Relaxed structures from a DFT study of gaseous In(allyl)2; name: bis(allyl)indium

They can include metastable forms and fragments. An ion may have rearranged or come apart. Learned potentials proposed many of the starting structures.

The neutral form of In(allyl)2 (6 C, 10 H and 1 In atoms, doublet), relaxed in ωB97X-D3(BJ):
17
pbc="F F F"
In -1.48 1.034 -0.171
C 0.375 1.364 -1.367
C 1.454 1.192 -0.363
C 1.934 2.148 0.453
H 0.41 0.624 -2.179
H 0.327 2.379 -1.787
H 1.844 0.172 -0.244
H 2.706 1.928 1.195
H 1.584 3.185 0.385
C -1.355 -0.679 1.253
C -0.682 -1.732 0.452
C -1.286 -2.601 -0.377
H -2.379 -0.944 1.55
H -0.779 -0.366 2.135
H 0.415 -1.75 0.504
H -0.712 -3.323 -0.964
H -2.378 -2.632 -0.475

The cation of In(allyl)2 (6 C, 10 H and 1 In atoms, charge +1, singlet), relaxed in ωB97X-D3(BJ):
17
pbc="F F F"
In -0.294 1.209 -0.349
C -0.666 1.723 1.646
C 0.509 0.997 2.265
C 0.803 -0.287 2.008
H -0.644 2.81 1.797
H -1.642 1.34 1.979
H 1.164 1.574 2.929
H 0.16 -0.916 1.37
H 1.657 -0.789 2.47
C 0.187 0.318 -2.184
C -0.61 -0.961 -2.11
C -0.189 -2.078 -1.503
H -0.099 0.971 -3.019
H 1.274 0.154 -2.206
H -1.605 -0.942 -2.571
H -0.812 -2.976 -1.477
H 0.805 -2.148 -1.045

The anion of In(allyl)2 (6 C, 10 H and 1 In atoms, charge -1, singlet), relaxed in ωB97X-D3(BJ):
17
pbc="F F F"
In -1.445 1.041 -0.158
C 0.672 1.037 -1.245
C 1.484 1.314 -0.073
C 1.719 2.517 0.519
H 0.865 0.071 -1.732
H 0.606 1.862 -1.97
H 1.855 0.428 0.465
H 2.263 2.588 1.467
H 1.381 3.455 0.06
C -0.951 -0.839 1.211
C -0.775 -1.819 0.153
C -1.736 -2.507 -0.522
H -1.854 -0.976 1.824
H -0.06 -0.647 1.824
H 0.255 -1.93 -0.222
H -1.487 -3.145 -1.375
H -2.791 -2.452 -0.225
